Relaxed structures: Mg2Rh5GaB2

In Mg2Rh5GaB2, one Ga atom in 4 was replaced by Zn or Cd. All runs used one cell of 40 atoms, in which the atoms and the lattice relaxed.

Mg2Rh5GaB2 (P4/mbm), relaxed in r2SCAN+D3(BJ)-ATM:
{"group": "P4/mbm", "cell": {"a": 9.313, "c": 2.903}, "sites": [["B", "4g", 0.1267, 0.3733, 0], ["Ga", "2a", 0, 0, 0], ["Mg", "4g", 0.1758, 0.6758, 0], ["Rh", "2c", 0, 0.5, 0.5], ["Rh", "8j", 0.0711, 0.2151, 0.5]]}

Zn substituting for Ga in Mg2Rh5GaB2 (P4/mbm), 1 in 4, relaxed in r2SCAN:
{"group": "P4/m", "cell": {"a": 9.335, "c": 5.819}, "sites": [["B", "4j", 0.1262, 0.3726, 0], ["B", "4k", 0.1263, 0.3724, 0.5], ["Ga", "1b", 0, 0, 0.5], ["Ga", "1c", 0.5, 0.5, 0], ["Ga", "1d", 0.5, 0.5, 0.5], ["Mg", "4j", 0.1745, 0.6777, 0], ["Mg", "4k", 0.1764, 0.6751, 0.5], ["Rh", "4i", 0, 0.5, 0.2497], ["Rh", "8l", 0.0714, 0.2159, 0.2515], ["Rh", "8l", 0.2846, 0.4291, 0.2496], ["Zn", "1a", 0, 0, 0]]}

Zn substituting for Ga in Mg2Rh5GaB2 (P4/mbm), 1 in 4, relaxed in PBEsol:
{"group": "P4/m", "cell": {"a": 9.308, "c": 5.791}, "sites": [["B", "4j", 0.126, 0.3728, 0], ["B", "4k", 0.126, 0.3726, 0.5], ["Ga", "1b", 0, 0, 0.5], ["Ga", "1c", 0.5, 0.5, 0], ["Ga", "1d", 0.5, 0.5, 0.5], ["Mg", "4j", 0.1748, 0.6776, 0], ["Mg", "4k", 0.1763, 0.6755, 0.5], ["Rh", "4i", 0, 0.5, 0.2498], ["Rh", "8l", 0.0709, 0.2158, 0.2513], ["Rh", "8l", 0.2846, 0.4295, 0.2497], ["Zn", "1a", 0, 0, 0]]}

Zn substituting for Ga in Mg2Rh5GaB2 (P4/mbm), 1 in 4, relaxed in r2SCAN+D3(BJ)-ATM:
{"group": "P4/m", "cell": {"a": 9.311, "c": 5.807}, "sites": [["B", "4j", 0.1262, 0.3725, 0], ["B", "4k", 0.1263, 0.3723, 0.5], ["Ga", "1b", 0, 0, 0.5], ["Ga", "1c", 0.5, 0.5, 0], ["Ga", "1d", 0.5, 0.5, 0.5], ["Mg", "4j", 0.1745, 0.6776, 0], ["Mg", "4k", 0.1763, 0.6751, 0.5], ["Rh", "4i", 0, 0.5, 0.2497], ["Rh", "8l", 0.0713, 0.2157, 0.2515], ["Rh", "8l", 0.2848, 0.4291, 0.2496], ["Zn", "1a", 0, 0, 0]]}

Zn substituting for Ga in Mg2Rh5GaB2 (P4/mbm), 1 in 4, relaxed in HSE06:
{"group": "P4/m", "cell": {"a": 9.318, "c": 5.789}, "sites": [["B", "4j", 0.1259, 0.373, 0], ["B", "4k", 0.126, 0.3729, 0.5], ["Ga", "1b", 0, 0, 0.5], ["Ga", "1c", 0.5, 0.5, 0], ["Ga", "1d", 0.5, 0.5, 0.5], ["Mg", "4j", 0.1744, 0.6777, 0], ["Mg", "4k", 0.1763, 0.675, 0.5], ["Rh", "4i", 0, 0.5, 0.2497], ["Rh", "8l", 0.0719, 0.2166, 0.2518], ["Rh", "8l", 0.2843, 0.429, 0.2496], ["Zn", "1a", 0, 0, 0]]}

Cd substituting for Ga in Mg2Rh5GaB2 (P4/mbm), 1 in 4, relaxed in r2SCAN:
{"group": "P4/m", "cell": {"a": 9.387, "c": 5.844}, "sites": [["B", "4j", 0.1272, 0.3737, 0], ["B", "4k", 0.1287, 0.3775, 0.5], ["Cd", "1a", 0, 0, 0], ["Ga", "1b", 0, 0, 0.5], ["Ga", "1c", 0.5, 0.5, 0], ["Ga", "1d", 0.5, 0.5, 0.5], ["Mg", "4j", 0.1743, 0.6789, 0], ["Mg", "4k", 0.1783, 0.6731, 0.5], ["Rh", "4i", 0, 0.5, 0.2485], ["Rh", "8l", 0.0745, 0.221, 0.2575], ["Rh", "8l", 0.285, 0.432, 0.2486]]}

Cd substituting for Ga in Mg2Rh5GaB2 (P4/mbm), 1 in 4, relaxed in PBEsol:
{"group": "P4/m", "cell": {"a": 9.358, "c": 5.815}, "sites": [["B", "4j", 0.127, 0.374, 0], ["B", "4k", 0.1284, 0.3778, 0.5], ["Cd", "1a", 0, 0, 0], ["Ga", "1b", 0, 0, 0.5], ["Ga", "1c", 0.5, 0.5, 0], ["Ga", "1d", 0.5, 0.5, 0.5], ["Mg", "4j", 0.1745, 0.6789, 0], ["Mg", "4k", 0.178, 0.6737, 0.5], ["Rh", "4i", 0, 0.5, 0.2486], ["Rh", "8l", 0.0739, 0.2208, 0.2571], ["Rh", "8l", 0.2851, 0.4322, 0.2487]]}

Cd substituting for Ga in Mg2Rh5GaB2 (P4/mbm), 1 in 4, relaxed in r2SCAN+D3(BJ)-ATM:
{"group": "P4/m", "cell": {"a": 9.362, "c": 5.833}, "sites": [["B", "4j", 0.1272, 0.3736, 0], ["B", "4k", 0.1287, 0.3775, 0.5], ["Cd", "1a", 0, 0, 0], ["Ga", "1b", 0, 0, 0.5], ["Ga", "1c", 0.5, 0.5, 0], ["Ga", "1d", 0.5, 0.5, 0.5], ["Mg", "4j", 0.1743, 0.6788, 0], ["Mg", "4k", 0.1782, 0.6731, 0.5], ["Rh", "4i", 0, 0.5, 0.2485], ["Rh", "8l", 0.0744, 0.2207, 0.2576], ["Rh", "8l", 0.2852, 0.4319, 0.2486]]}

Cd substituting for Ga in Mg2Rh5GaB2 (P4/mbm), 1 in 4, relaxed in HSE06:
{"group": "P4/m", "cell": {"a": 9.371, "c": 5.812}, "sites": [["B", "4j", 0.127, 0.3746, 0], ["B", "4k", 0.1283, 0.3775, 0.5], ["Cd", "1a", 0, 0, 0], ["Ga", "1b", 0, 0, 0.5], ["Ga", "1c", 0.5, 0.5, 0], ["Ga", "1d", 0.5, 0.5, 0.5], ["Mg", "4j", 0.1744, 0.6785, 0], ["Mg", "4k", 0.1779, 0.6735, 0.5], ["Rh", "4i", 0, 0.5, 0.2489], ["Rh", "8l", 0.0749, 0.2215, 0.2569], ["Rh", "8l", 0.2847, 0.4319, 0.2489]]}
